Relaxed crystal structures

CuGaTeS (Cc), relaxed in r2SCANh:
{"group": "Cc", "cell": {"a": 8.025, "b": 8.029, "c": 6.836, "beta": 124.91}, "sites": [["Cu", "4a", 0, 0.1516, 0], ["Ga", "4a", 0.0427, 0.3914, 0.4997], ["Te", "4a", 0.1467, 0.1198, 0.7501], ["S", "4a", 0.1511, 0.377, 0.2497]]}

Cu16Ga15SbTe16S16 (P1), relaxed in r2SCANh:
{"group": "P1", "cell": {"a": 11.293, "b": 11.416, "c": 13.844, "alpha": 114.53, "beta": 66.51, "gamma": 89.98}, "sites": [["Cu", "1a", 0.4241, 0.4243, 0.4999], ["Cu", "1a", 0.0761, 0.0765, 0.2557], ["Cu", "1a", 0.4455, 0.4368, 0.98], ["Cu", "1a", 0.0735, 0.0727, 0.7557], ["Cu", "1a", 0.4262, 0.9258, 0.5016], ["Cu", "1a", 0.0794, 0.5769, 0.2438], ["Cu", "1a", 0.425, 0.9333, 1.0032], ["Cu", "1a", 0.0784, 0.5795, 0.7504], ["Cu", "1a", 0.9216, 0.4273, 0.5067], ["Cu", "1a", 0.5734, 0.0821, 0.2532], ["Cu", "1a", 0.9248, 0.4294, 0.9998], ["Cu", "1a", 0.5781, 0.0776, 0.7496], ["Cu", "1a", 0.9265, 0.9239, 0.4982], ["Cu", "1a", 0.5793, 0.5786, 0.2483], ["Cu", "1a", 0.9282, 0.9319, 1.0061], ["Cu", "1a", 0.5822, 0.5857, 0.7458], ["Sb", "1a", 0.2423, 0.338, 0.2535], ["Ga", "1a", 0.1711, 0.2106, 0.5157], ["Ga", "1a", 0.2853, 0.3301, 0.7515], ["Ga", "1a", 0.1792, 0.2266, 0.9924], ["Ga", "1a", 0.2856, 0.8281, 0.2501], ["Ga", "1a", 0.178, 0.7201, 0.4997], ["Ga", "1a", 0.2865, 0.8284, 0.7504], ["Ga", "1a", 0.1756, 0.7228, 1.0006], ["Ga", "1a", 0.7888, 0.3275, 0.2498], ["Ga", "1a", 0.6755, 0.2205, 0.5013], ["Ga", "1a", 0.7869, 0.3271, 0.7494], ["Ga", "1a", 0.6743, 0.2233, 1.0022], ["Ga", "1a", 0.781, 0.8305, 0.2506], ["Ga", "1a", 0.6807, 0.7188, 0.4974], ["Ga", "1a", 0.7862, 0.8295, 0.7507], ["Ga", "1a", 0.678, 0.7236, 0.9992], ["Te", "1a", 0.3706, 0.0137, 0.3774], ["Te", "1a", 0.4833, 0.1442, 0.1307], ["Te", "1a", 0.3695, 0.0183, 0.8754], ["Te", "1a", 0.4891, 0.1365, 0.6262], ["Te", "1a", 0.3722, 0.5153, 0.374], ["Te", "1a", 0.4934, 0.6381, 0.1232], ["Te", "1a", 0.3723, 0.5244, 0.8657], ["Te", "1a", 0.4919, 0.6353, 0.6197], ["Te", "1a", 0.8667, 0.0148, 0.3763], ["Te", "1a", 0.9992, 0.1411, 0.1261], ["Te", "1a", 0.8647, 0.0171, 0.8836], ["Te", "1a", 0.9823, 0.128, 0.6344], ["Te", "1a", 0.8758, 0.5143, 0.3747], ["Te", "1a", 0.9864, 0.64, 0.1245], ["Te", "1a", 0.8698, 0.5177, 0.8744], ["Te", "1a", 0.991, 0.6366, 0.6252], ["S", "1a", 0.2496, 0.4054, 0.0898], ["S", "1a", 0.0935, 0.2526, 0.4057], ["S", "1a", 0.238, 0.388, 0.6272], ["S", "1a", 0.1126, 0.2665, 0.8702], ["S", "1a", 0.2395, 0.8908, 0.1263], ["S", "1a", 0.1172, 0.7642, 0.3732], ["S", "1a", 0.2385, 0.8895, 0.6266], ["S", "1a", 0.1153, 0.7693, 0.8757], ["S", "1a", 0.7407, 0.39, 0.1261], ["S", "1a", 0.6177, 0.2679, 0.3752], ["S", "1a", 0.7337, 0.391, 0.6296], ["S", "1a", 0.6187, 0.2657, 0.873], ["S", "1a", 0.7374, 0.8946, 0.1268], ["S", "1a", 0.6162, 0.7656, 0.375], ["S", "1a", 0.7395, 0.8888, 0.6253], ["S", "1a", 0.6149, 0.7713, 0.8762]]}

BiCu16Ga15Te16S16 (P1), relaxed in r2SCANh:
{"group": "P1", "cell": {"a": 11.336, "b": 11.413, "c": 13.841, "alpha": 114.41, "beta": 66.41, "gamma": 90}, "sites": [["Cu", "1a", 0.4241, 0.4243, 0.4999], ["Cu", "1a", 0.0744, 0.0729, 0.2522], ["Cu", "1a", 0.4413, 0.4339, 0.9808], ["Cu", "1a", 0.0735, 0.071, 0.7518], ["Cu", "1a", 0.4252, 0.9257, 0.4996], ["Cu", "1a", 0.0754, 0.5785, 0.2444], ["Cu", "1a", 0.425, 0.93, 1.0002], ["Cu", "1a", 0.0773, 0.5784, 0.7487], ["Cu", "1a", 0.9167, 0.4292, 0.5069], ["Cu", "1a", 0.5752, 0.0798, 0.2521], ["Cu", "1a", 0.9241, 0.4282, 0.9975], ["Cu", "1a", 0.5765, 0.0768, 0.7486], ["Cu", "1a", 0.9254, 0.9228, 0.4964], ["Cu", "1a", 0.5801, 0.5782, 0.2459], ["Cu", "1a", 0.9268, 0.9298, 1.0038], ["Cu", "1a", 0.5802, 0.584, 0.7456], ["Bi", "1a", 0.2473, 0.3334, 0.2505], ["Ga", "1a", 0.169, 0.2108, 0.5125], ["Ga", "1a", 0.284, 0.3288, 0.7489], ["Ga", "1a", 0.1758, 0.2244, 0.9894], ["Ga", "1a", 0.2849, 0.8269, 0.2484], ["Ga", "1a", 0.1779, 0.7195, 0.4983], ["Ga", "1a", 0.2855, 0.8277, 0.7491], ["Ga", "1a", 0.1744, 0.7211, 0.9988], ["Ga", "1a", 0.7871, 0.3266, 0.2483], ["Ga", "1a", 0.6744, 0.2191, 0.5], ["Ga", "1a", 0.7852, 0.3258, 0.7481], ["Ga", "1a", 0.6768, 0.2205, 0.9986], ["Ga", "1a", 0.78, 0.8288, 0.2488], ["Ga", "1a", 0.6783, 0.7189, 0.4967], ["Ga", "1a", 0.7856, 0.8281, 0.7486], ["Ga", "1a", 0.6767, 0.7216, 0.9976], ["Te", "1a", 0.3686, 0.0138, 0.3755], ["Te", "1a", 0.492, 0.1357, 0.1244], ["Te", "1a", 0.3674, 0.018, 0.8747], ["Te", "1a", 0.4876, 0.1355, 0.6248], ["Te", "1a", 0.3745, 0.5192, 0.3758], ["Te", "1a", 0.4916, 0.6361, 0.1216], ["Te", "1a", 0.3704, 0.5223, 0.8648], ["Te", "1a", 0.4909, 0.6354, 0.6204], ["Te", "1a", 0.8649, 0.013, 0.3744], ["Te", "1a", 0.9965, 0.1395, 0.1241], ["Te", "1a", 0.8664, 0.0145, 0.8795], ["Te", "1a", 0.9812, 0.1273, 0.6318], ["Te", "1a", 0.8726, 0.5141, 0.3737], ["Te", "1a", 0.9846, 0.6389, 0.1228], ["Te", "1a", 0.8685, 0.5163, 0.8724], ["Te", "1a", 0.9903, 0.6355, 0.6231], ["S", "1a", 0.2413, 0.4052, 0.0881], ["S", "1a", 0.0847, 0.2513, 0.4051], ["S", "1a", 0.2367, 0.3871, 0.6246], ["S", "1a", 0.1108, 0.2648, 0.8668], ["S", "1a", 0.2388, 0.8891, 0.124], ["S", "1a", 0.1164, 0.7635, 0.372], ["S", "1a", 0.2382, 0.8889, 0.6249], ["S", "1a", 0.1144, 0.7679, 0.8739], ["S", "1a", 0.7401, 0.3888, 0.1239], ["S", "1a", 0.6164, 0.2669, 0.3744], ["S", "1a", 0.7311, 0.3897, 0.629], ["S", "1a", 0.617, 0.2647, 0.8723], ["S", "1a", 0.7368, 0.8918, 0.1247], ["S", "1a", 0.6149, 0.7655, 0.3736], ["S", "1a", 0.7382, 0.8882, 0.6239], ["S", "1a", 0.6149, 0.7689, 0.8738]]}

Cu16Ga15BTe16S16 (P1), relaxed in r2SCANh:
{"group": "P1", "cell": {"a": 11.309, "b": 11.302, "c": 13.586, "alpha": 113.78, "beta": 66.07, "gamma": 89.95}, "sites": [["Cu", "1a", 0.4241, 0.4243, 0.4999], ["Cu", "1a", 0.0811, 0.0854, 0.2546], ["Cu", "1a", 0.4198, 0.424, 1.0144], ["Cu", "1a", 0.0769, 0.0791, 0.7556], ["Cu", "1a", 0.4246, 0.9251, 0.5056], ["Cu", "1a", 0.0825, 0.5712, 0.256], ["Cu", "1a", 0.4241, 0.933, 1.0101], ["Cu", "1a", 0.0764, 0.5777, 0.7564], ["Cu", "1a", 0.9371, 0.4226, 0.4973], ["Cu", "1a", 0.5719, 0.0799, 0.2528], ["Cu", "1a", 0.9272, 0.425, 1.0058], ["Cu", "1a", 0.5778, 0.0783, 0.7544], ["Cu", "1a", 0.926, 0.9285, 0.506], ["Cu", "1a", 0.5702, 0.5741, 0.2578], ["Cu", "1a", 0.9245, 0.9258, 1.0036], ["Cu", "1a", 0.5761, 0.5767, 0.7551], ["B", "1a", 0.2836, 0.3267, 0.2555], ["Ga", "1a", 0.1812, 0.2235, 0.4984], ["Ga", "1a", 0.2842, 0.3269, 0.7561], ["Ga", "1a", 0.1797, 0.2189, 1.0118], ["Ga", "1a", 0.2826, 0.8281, 0.2557], ["Ga", "1a", 0.1765, 0.7119, 0.5011], ["Ga", "1a", 0.2832, 0.8266, 0.7544], ["Ga", "1a", 0.1764, 0.7182, 1.0055], ["Ga", "1a", 0.7831, 0.3279, 0.2548], ["Ga", "1a", 0.677, 0.2196, 0.504], ["Ga", "1a", 0.7846, 0.3287, 0.7544], ["Ga", "1a", 0.6679, 0.2224, 1.0095], ["Ga", "1a", 0.7847, 0.8273, 0.255], ["Ga", "1a", 0.6744, 0.7188, 0.5053], ["Ga", "1a", 0.7823, 0.828, 0.7557], ["Ga", "1a", 0.6746, 0.7196, 1.0057], ["Te", "1a", 0.3679, 0.0151, 0.3802], ["Te", "1a", 0.4674, 0.1538, 0.1424], ["Te", "1a", 0.37, 0.0135, 0.8787], ["Te", "1a", 0.4887, 0.1345, 0.6288], ["Te", "1a", 0.3598, 0.4954, 0.3678], ["Te", "1a", 0.4862, 0.636, 0.1317], ["Te", "1a", 0.3686, 0.5128, 0.884], ["Te", "1a", 0.4856, 0.6322, 0.6281], ["Te", "1a", 0.8712, 0.0168, 0.3789], ["Te", "1a", 0.9861, 0.1344, 0.1299], ["Te", "1a", 0.863, 0.0188, 0.8819], ["Te", "1a", 0.9922, 0.1387, 0.6267], ["Te", "1a", 0.8672, 0.5151, 0.38], ["Te", "1a", 0.9898, 0.6332, 0.132], ["Te", "1a", 0.8675, 0.5158, 0.882], ["Te", "1a", 0.9862, 0.6348, 0.6316], ["S", "1a", 0.2429, 0.381, 0.1498], ["S", "1a", 0.1382, 0.2735, 0.3612], ["S", "1a", 0.2377, 0.3905, 0.6309], ["S", "1a", 0.1168, 0.2652, 0.884], ["S", "1a", 0.2361, 0.8902, 0.1308], ["S", "1a", 0.113, 0.7656, 0.3803], ["S", "1a", 0.2358, 0.8852, 0.6279], ["S", "1a", 0.1135, 0.7658, 0.881], ["S", "1a", 0.7361, 0.3898, 0.1302], ["S", "1a", 0.6138, 0.2649, 0.3786], ["S", "1a", 0.7426, 0.3897, 0.626], ["S", "1a", 0.6129, 0.2672, 0.8797], ["S", "1a", 0.7354, 0.891, 0.1304], ["S", "1a", 0.6125, 0.7636, 0.3791], ["S", "1a", 0.7374, 0.8891, 0.6291], ["S", "1a", 0.6109, 0.7685, 0.8822]]}

Cu16InGa15Te16S16 (P1), relaxed in r2SCANh:
{"group": "P1", "cell": {"a": 11.375, "b": 11.374, "c": 13.72, "alpha": 113.9, "beta": 66.18, "gamma": 90}, "sites": [["Cu", "1a", 0.4241, 0.4243, 0.4999], ["Cu", "1a", 0.0736, 0.0716, 0.2473], ["Cu", "1a", 0.4266, 0.4247, 0.9928], ["Cu", "1a", 0.0752, 0.074, 0.7471], ["Cu", "1a", 0.4241, 0.924, 0.4971], ["Cu", "1a", 0.0724, 0.578, 0.2475], ["Cu", "1a", 0.4239, 0.9205, 0.9952], ["Cu", "1a", 0.0753, 0.5751, 0.7469], ["Cu", "1a", 0.9181, 0.4258, 0.5011], ["Cu", "1a", 0.577, 0.0746, 0.2487], ["Cu", "1a", 0.9229, 0.424, 0.997], ["Cu", "1a", 0.5747, 0.0747, 0.7476], ["Cu", "1a", 0.9234, 0.9225, 0.4968], ["Cu", "1a", 0.5781, 0.5762, 0.2458], ["Cu", "1a", 0.9239, 0.9238, 0.9982], ["Cu", "1a", 0.5757, 0.5756, 0.7474], ["In", "1a", 0.2805, 0.3249, 0.2467], ["Ga", "1a", 0.1711, 0.2143, 0.5004], ["Ga", "1a", 0.2821, 0.325, 0.7467], ["Ga", "1a", 0.1722, 0.2166, 0.9939], ["Ga", "1a", 0.2829, 0.8245, 0.2468], ["Ga", "1a", 0.1741, 0.7189, 0.4984], ["Ga", "1a", 0.2828, 0.8252, 0.7473], ["Ga", "1a", 0.1734, 0.7166, 0.9968], ["Ga", "1a", 0.7827, 0.3246, 0.2471], ["Ga", "1a", 0.6733, 0.2159, 0.4976], ["Ga", "1a", 0.7822, 0.3241, 0.7473], ["Ga", "1a", 0.6774, 0.2146, 0.995], ["Ga", "1a", 0.7819, 0.8248, 0.247], ["Ga", "1a", 0.6743, 0.7166, 0.4969], ["Ga", "1a", 0.7833, 0.8245, 0.7467], ["Ga", "1a", 0.6744, 0.7161, 0.9968], ["Te", "1a", 0.366, 0.0129, 0.3724], ["Te", "1a", 0.496, 0.1234, 0.1162], ["Te", "1a", 0.3653, 0.0136, 0.8731], ["Te", "1a", 0.4855, 0.1327, 0.623], ["Te", "1a", 0.3704, 0.5217, 0.3784], ["Te", "1a", 0.4867, 0.6322, 0.1217], ["Te", "1a", 0.3659, 0.514, 0.8703], ["Te", "1a", 0.4872, 0.634, 0.6235], ["Te", "1a", 0.8647, 0.0118, 0.3728], ["Te", "1a", 0.987, 0.1331, 0.1225], ["Te", "1a", 0.8686, 0.0109, 0.8716], ["Te", "1a", 0.9839, 0.1306, 0.6242], ["Te", "1a", 0.8664, 0.5127, 0.3725], ["Te", "1a", 0.9849, 0.6335, 0.1217], ["Te", "1a", 0.8663, 0.5124, 0.8716], ["Te", "1a", 0.987, 0.6326, 0.6216], ["S", "1a", 0.2328, 0.391, 0.1124], ["S", "1a", 0.1002, 0.2594, 0.3814], ["S", "1a", 0.235, 0.3858, 0.6219], ["S", "1a", 0.1109, 0.2634, 0.8701], ["S", "1a", 0.2358, 0.8859, 0.1218], ["S", "1a", 0.1128, 0.7633, 0.372], ["S", "1a", 0.2361, 0.888, 0.623], ["S", "1a", 0.1124, 0.7635, 0.8719], ["S", "1a", 0.736, 0.386, 0.122], ["S", "1a", 0.6124, 0.2639, 0.373], ["S", "1a", 0.7327, 0.3861, 0.6242], ["S", "1a", 0.6128, 0.2627, 0.8723], ["S", "1a", 0.736, 0.8857, 0.1222], ["S", "1a", 0.6129, 0.7642, 0.3724], ["S", "1a", 0.7354, 0.8864, 0.6225], ["S", "1a", 0.6138, 0.7621, 0.8712]]}

Cu16InGa15Te16S16 (P1), relaxed in HSEsol:
{"group": "P1", "cell": {"a": 11.312, "b": 11.31, "c": 13.606, "alpha": 113.92, "beta": 66.16, "gamma": 90.02}, "sites": [["Cu", "1a", 0.4241, 0.4243, 0.4999], ["Cu", "1a", 0.0732, 0.0715, 0.2472], ["Cu", "1a", 0.4265, 0.4248, 0.9929], ["Cu", "1a", 0.0749, 0.0738, 0.747], ["Cu", "1a", 0.424, 0.9241, 0.497], ["Cu", "1a", 0.0719, 0.5776, 0.2475], ["Cu", "1a", 0.4238, 0.9206, 0.9951], ["Cu", "1a", 0.0748, 0.5748, 0.7469], ["Cu", "1a", 0.9183, 0.4257, 0.5009], ["Cu", "1a", 0.5764, 0.0745, 0.2487], ["Cu", "1a", 0.9229, 0.4241, 0.997], ["Cu", "1a", 0.5743, 0.0745, 0.7476], ["Cu", "1a", 0.9234, 0.9226, 0.4968], ["Cu", "1a", 0.5776, 0.5758, 0.2458], ["Cu", "1a", 0.9239, 0.9239, 0.9982], ["Cu", "1a", 0.5754, 0.5753, 0.7474], ["In", "1a", 0.2806, 0.3248, 0.2467], ["Ga", "1a", 0.1709, 0.2144, 0.5003], ["Ga", "1a", 0.2818, 0.3248, 0.7467], ["Ga", "1a", 0.172, 0.2166, 0.9941], ["Ga", "1a", 0.2827, 0.8243, 0.2468], ["Ga", "1a", 0.1738, 0.7187, 0.4983], ["Ga", "1a", 0.2824, 0.825, 0.7473], ["Ga", "1a", 0.1732, 0.7165, 0.9968], ["Ga", "1a", 0.7825, 0.3244, 0.2471], ["Ga", "1a", 0.6731, 0.2158, 0.4976], ["Ga", "1a", 0.7819, 0.324, 0.7473], ["Ga", "1a", 0.6773, 0.2145, 0.9949], ["Ga", "1a", 0.7816, 0.8248, 0.2471], ["Ga", "1a", 0.674, 0.7166, 0.497], ["Ga", "1a", 0.7829, 0.8244, 0.7467], ["Ga", "1a", 0.6742, 0.7161, 0.9969], ["Te", "1a", 0.3655, 0.0131, 0.3725], ["Te", "1a", 0.4955, 0.1236, 0.1163], ["Te", "1a", 0.3648, 0.0137, 0.8731], ["Te", "1a", 0.4851, 0.1328, 0.6231], ["Te", "1a", 0.3701, 0.5217, 0.3786], ["Te", "1a", 0.4863, 0.6323, 0.1218], ["Te", "1a", 0.3656, 0.514, 0.8704], ["Te", "1a", 0.4867, 0.6341, 0.6237], ["Te", "1a", 0.8644, 0.0119, 0.3729], ["Te", "1a", 0.9866, 0.1332, 0.1226], ["Te", "1a", 0.8683, 0.0109, 0.8716], ["Te", "1a", 0.9835, 0.1308, 0.6243], ["Te", "1a", 0.8659, 0.5129, 0.3727], ["Te", "1a", 0.9845, 0.6335, 0.1218], ["Te", "1a", 0.8659, 0.5126, 0.8718], ["Te", "1a", 0.9865, 0.6327, 0.6218], ["S", "1a", 0.2326, 0.391, 0.1128], ["S", "1a", 0.1003, 0.2596, 0.381], ["S", "1a", 0.2346, 0.3858, 0.622], ["S", "1a", 0.1106, 0.2635, 0.8702], ["S", "1a", 0.2355, 0.8858, 0.1219], ["S", "1a", 0.1126, 0.7634, 0.3721], ["S", "1a", 0.2358, 0.8879, 0.6229], ["S", "1a", 0.1121, 0.7635, 0.8719], ["S", "1a", 0.7356, 0.3859, 0.122], ["S", "1a", 0.6122, 0.2639, 0.373], ["S", "1a", 0.7324, 0.386, 0.6242], ["S", "1a", 0.6125, 0.2627, 0.8723], ["S", "1a", 0.7356, 0.8858, 0.1222], ["S", "1a", 0.6126, 0.7642, 0.3725], ["S", "1a", 0.735, 0.8864, 0.6226], ["S", "1a", 0.6134, 0.7623, 0.8713]]}

Cu16Ga16Te16SeS15 (P1), relaxed in r2SCANh:
{"group": "P1", "cell": {"a": 11.373, "b": 11.367, "c": 13.696, "alpha": 113.84, "beta": 66.12, "gamma": 89.99}, "sites": [["Cu", "1a", 0.4241, 0.4243, 0.4999], ["Cu", "1a", 0.075, 0.0759, 0.2494], ["Cu", "1a", 0.4353, 0.4272, 0.9919], ["Cu", "1a", 0.0747, 0.0737, 0.7477], ["Cu", "1a", 0.4237, 0.9244, 0.4994], ["Cu", "1a", 0.0642, 0.5882, 0.2572], ["Cu", "1a", 0.4234, 0.9247, 0.9992], ["Cu", "1a", 0.0752, 0.5756, 0.749], ["Cu", "1a", 0.9242, 0.4242, 0.4993], ["Cu", "1a", 0.5756, 0.0763, 0.2495], ["Cu", "1a", 0.9235, 0.4239, 0.9985], ["Cu", "1a", 0.5747, 0.0753, 0.749], ["Cu", "1a", 0.9219, 0.9257, 0.5001], ["Cu", "1a", 0.5754, 0.5757, 0.2492], ["Cu", "1a", 0.9236, 0.9239, 0.9989], ["Cu", "1a", 0.5762, 0.5761, 0.7487], ["Ga", "1a", 0.2836, 0.3238, 0.2523], ["Ga", "1a", 0.1744, 0.2163, 0.4996], ["Ga", "1a", 0.2822, 0.3251, 0.7487], ["Ga", "1a", 0.1716, 0.2128, 0.995], ["Ga", "1a", 0.2827, 0.8264, 0.249], ["Ga", "1a", 0.1744, 0.7168, 0.4989], ["Ga", "1a", 0.2826, 0.8244, 0.7485], ["Ga", "1a", 0.1737, 0.7175, 0.999], ["Ga", "1a", 0.7825, 0.3253, 0.2485], ["Ga", "1a", 0.674, 0.2172, 0.499], ["Ga", "1a", 0.784, 0.3256, 0.748], ["Ga", "1a", 0.6745, 0.2168, 0.9987], ["Ga", "1a", 0.7815, 0.8263, 0.2488], ["Ga", "1a", 0.673, 0.7172, 0.4991], ["Ga", "1a", 0.7823, 0.8252, 0.7485], ["Ga", "1a", 0.6744, 0.7182, 0.9988], ["Te", "1a", 0.367, 0.0135, 0.3742], ["Te", "1a", 0.4874, 0.1323, 0.124], ["Te", "1a", 0.3659, 0.0122, 0.8734], ["Te", "1a", 0.4861, 0.1335, 0.6243], ["Te", "1a", 0.367, 0.5138, 0.3753], ["Te", "1a", 0.4872, 0.635, 0.1246], ["Te", "1a", 0.3661, 0.5142, 0.8726], ["Te", "1a", 0.4862, 0.6331, 0.6244], ["Te", "1a", 0.8658, 0.0134, 0.3741], ["Te", "1a", 0.985, 0.1321, 0.1243], ["Te", "1a", 0.8661, 0.0126, 0.8739], ["Te", "1a", 0.9861, 0.1332, 0.6239], ["Te", "1a", 0.8645, 0.5136, 0.3755], ["Te", "1a", 0.9845, 0.6341, 0.1236], ["Te", "1a", 0.866, 0.514, 0.8741], ["Te", "1a", 0.9862, 0.6333, 0.624], ["Se", "1a", 0.2354, 0.392, 0.1239], ["S", "1a", 0.1121, 0.2632, 0.3755], ["S", "1a", 0.2355, 0.3871, 0.6241], ["S", "1a", 0.1109, 0.2628, 0.8718], ["S", "1a", 0.2352, 0.8874, 0.1241], ["S", "1a", 0.1121, 0.7682, 0.3766], ["S", "1a", 0.2358, 0.8866, 0.6239], ["S", "1a", 0.112, 0.7639, 0.874], ["S", "1a", 0.7355, 0.3871, 0.1238], ["S", "1a", 0.6125, 0.2643, 0.3743], ["S", "1a", 0.7356, 0.3872, 0.624], ["S", "1a", 0.6153, 0.2623, 0.8718], ["S", "1a", 0.7353, 0.8879, 0.124], ["S", "1a", 0.6122, 0.7643, 0.3741], ["S", "1a", 0.7349, 0.8869, 0.624], ["S", "1a", 0.6122, 0.7643, 0.874]]}

AgCu15Ga16Te16S16 (P1), relaxed in r2SCANh:
{"group": "P1", "cell": {"a": 11.395, "b": 11.387, "c": 13.689, "alpha": 113.91, "beta": 66.21, "gamma": 89.99}, "sites": [["Ag", "1a", 0.4228, 0.4212, 0.5], ["Cu", "1a", 0.0765, 0.0752, 0.2499], ["Cu", "1a", 0.4234, 0.4248, 1], ["Cu", "1a", 0.0744, 0.0751, 0.7507], ["Cu", "1a", 0.4243, 0.9243, 0.4997], ["Cu", "1a", 0.0752, 0.5759, 0.2496], ["Cu", "1a", 0.4243, 0.9251, 1], ["Cu", "1a", 0.0688, 0.5804, 0.7548], ["Cu", "1a", 0.9241, 0.4246, 0.5001], ["Cu", "1a", 0.5759, 0.07, 0.2467], ["Cu", "1a", 0.9244, 0.4237, 0.9997], ["Cu", "1a", 0.5759, 0.0762, 0.7493], ["Cu", "1a", 0.9239, 0.9234, 0.4998], ["Cu", "1a", 0.5793, 0.5765, 0.2471], ["Cu", "1a", 0.9246, 0.9241, 0.9998], ["Cu", "1a", 0.5771, 0.5746, 0.7511], ["Ga", "1a", 0.2814, 0.3255, 0.2496], ["Ga", "1a", 0.17, 0.2143, 0.5011], ["Ga", "1a", 0.2808, 0.3233, 0.7517], ["Ga", "1a", 0.1759, 0.2166, 0.9996], ["Ga", "1a", 0.2826, 0.8257, 0.2498], ["Ga", "1a", 0.172, 0.7194, 0.4999], ["Ga", "1a", 0.2824, 0.8283, 0.7508], ["Ga", "1a", 0.1752, 0.7167, 0.9992], ["Ga", "1a", 0.7889, 0.3235, 0.2463], ["Ga", "1a", 0.6789, 0.2138, 0.4982], ["Ga", "1a", 0.7822, 0.3249, 0.75], ["Ga", "1a", 0.6739, 0.2171, 1], ["Ga", "1a", 0.784, 0.8245, 0.2486], ["Ga", "1a", 0.6762, 0.7191, 0.4991], ["Ga", "1a", 0.7825, 0.8258, 0.7498], ["Ga", "1a", 0.6734, 0.7168, 0.9995], ["Te", "1a", 0.3656, 0.014, 0.3756], ["Te", "1a", 0.4857, 0.1345, 0.1259], ["Te", "1a", 0.3676, 0.0148, 0.875], ["Te", "1a", 0.4872, 0.1336, 0.624], ["Te", "1a", 0.3641, 0.5186, 0.3686], ["Te", "1a", 0.4862, 0.6342, 0.1244], ["Te", "1a", 0.3664, 0.5125, 0.8739], ["Te", "1a", 0.4897, 0.643, 0.6306], ["Te", "1a", 0.8693, 0.0104, 0.3738], ["Te", "1a", 0.9902, 0.1317, 0.1232], ["Te", "1a", 0.8655, 0.0135, 0.8759], ["Te", "1a", 0.9834, 0.1311, 0.6262], ["Te", "1a", 0.8668, 0.514, 0.3751], ["Te", "1a", 0.9873, 0.6327, 0.1238], ["Te", "1a", 0.8635, 0.5134, 0.8766], ["Te", "1a", 0.9861, 0.6342, 0.6251], ["S", "1a", 0.2353, 0.3875, 0.1246], ["S", "1a", 0.1121, 0.2642, 0.3756], ["S", "1a", 0.2181, 0.3845, 0.6362], ["S", "1a", 0.1118, 0.2625, 0.8763], ["S", "1a", 0.2367, 0.8869, 0.1242], ["S", "1a", 0.1116, 0.765, 0.3742], ["S", "1a", 0.2357, 0.8878, 0.6247], ["S", "1a", 0.1136, 0.765, 0.8748], ["S", "1a", 0.7365, 0.3866, 0.1248], ["S", "1a", 0.6282, 0.2504, 0.3643], ["S", "1a", 0.7365, 0.3864, 0.6245], ["S", "1a", 0.6119, 0.2645, 0.8755], ["S", "1a", 0.7374, 0.8848, 0.123], ["S", "1a", 0.6135, 0.7646, 0.3743], ["S", "1a", 0.7367, 0.8884, 0.6251], ["S", "1a", 0.6128, 0.7648, 0.8753]]}

NaCu15Ga16Te16S16 (P1), relaxed in r2SCANh:
{"group": "P1", "cell": {"a": 11.433, "b": 11.396, "c": 13.676, "alpha": 113.97, "beta": 66.35, "gamma": 89.97}, "sites": [["Na", "1a", 0.4233, 0.3954, 0.4976], ["Cu", "1a", 0.077, 0.0747, 0.2499], ["Cu", "1a", 0.4233, 0.4254, 0.9999], ["Cu", "1a", 0.073, 0.0747, 0.7519], ["Cu", "1a", 0.4246, 0.9248, 0.4997], ["Cu", "1a", 0.076, 0.5761, 0.2491], ["Cu", "1a", 0.4245, 0.9254, 0.9998], ["Cu", "1a", 0.0633, 0.5854, 0.7587], ["Cu", "1a", 0.9245, 0.4249, 0.5001], ["Cu", "1a", 0.5753, 0.0691, 0.2464], ["Cu", "1a", 0.9247, 0.4234, 0.9993], ["Cu", "1a", 0.5765, 0.0768, 0.7481], ["Cu", "1a", 0.9236, 0.9208, 0.4996], ["Cu", "1a", 0.5781, 0.5758, 0.248], ["Cu", "1a", 0.9241, 0.9239, 1], ["Cu", "1a", 0.5754, 0.5744, 0.7485], ["Ga", "1a", 0.281, 0.3277, 0.251], ["Ga", "1a", 0.1642, 0.213, 0.5039], ["Ga", "1a", 0.2775, 0.3227, 0.7536], ["Ga", "1a", 0.1789, 0.2152, 0.9989], ["Ga", "1a", 0.2827, 0.8261, 0.2499], ["Ga", "1a", 0.172, 0.7205, 0.5002], ["Ga", "1a", 0.2838, 0.8282, 0.7498], ["Ga", "1a", 0.1756, 0.7167, 0.9988], ["Ga", "1a", 0.7965, 0.3229, 0.242], ["Ga", "1a", 0.6851, 0.2112, 0.4959], ["Ga", "1a", 0.7814, 0.3254, 0.7506], ["Ga", "1a", 0.6734, 0.2176, 1.0006], ["Ga", "1a", 0.784, 0.8236, 0.2476], ["Ga", "1a", 0.6762, 0.7191, 0.4987], ["Ga", "1a", 0.7811, 0.8257, 0.7501], ["Ga", "1a", 0.6709, 0.7166, 0.9999], ["Te", "1a", 0.364, 0.016, 0.3769], ["Te", "1a", 0.485, 0.1358, 0.1267], ["Te", "1a", 0.3701, 0.0144, 0.8733], ["Te", "1a", 0.4878, 0.1356, 0.6227], ["Te", "1a", 0.3625, 0.5205, 0.3716], ["Te", "1a", 0.4851, 0.6347, 0.1256], ["Te", "1a", 0.3659, 0.5122, 0.8731], ["Te", "1a", 0.4893, 0.6419, 0.6264], ["Te", "1a", 0.872, 0.007, 0.3726], ["Te", "1a", 0.9943, 0.1301, 0.1207], ["Te", "1a", 0.8639, 0.0136, 0.8767], ["Te", "1a", 0.9798, 0.1291, 0.6277], ["Te", "1a", 0.8683, 0.5153, 0.3749], ["Te", "1a", 0.988, 0.6328, 0.123], ["Te", "1a", 0.8607, 0.5148, 0.8784], ["Te", "1a", 0.9855, 0.6359, 0.6253], ["S", "1a", 0.2359, 0.3878, 0.1245], ["S", "1a", 0.1117, 0.2644, 0.3759], ["S", "1a", 0.2028, 0.3838, 0.6456], ["S", "1a", 0.1113, 0.2614, 0.8777], ["S", "1a", 0.2375, 0.8869, 0.1238], ["S", "1a", 0.1123, 0.7654, 0.374], ["S", "1a", 0.2356, 0.8892, 0.625], ["S", "1a", 0.1143, 0.7666, 0.875], ["S", "1a", 0.7371, 0.3871, 0.1246], ["S", "1a", 0.6448, 0.2412, 0.3549], ["S", "1a", 0.7373, 0.3868, 0.6242], ["S", "1a", 0.6115, 0.2651, 0.8758], ["S", "1a", 0.737, 0.8838, 0.1222], ["S", "1a", 0.6138, 0.765, 0.3738], ["S", "1a", 0.7362, 0.8883, 0.6249], ["S", "1a", 0.6118, 0.764, 0.8745]]}
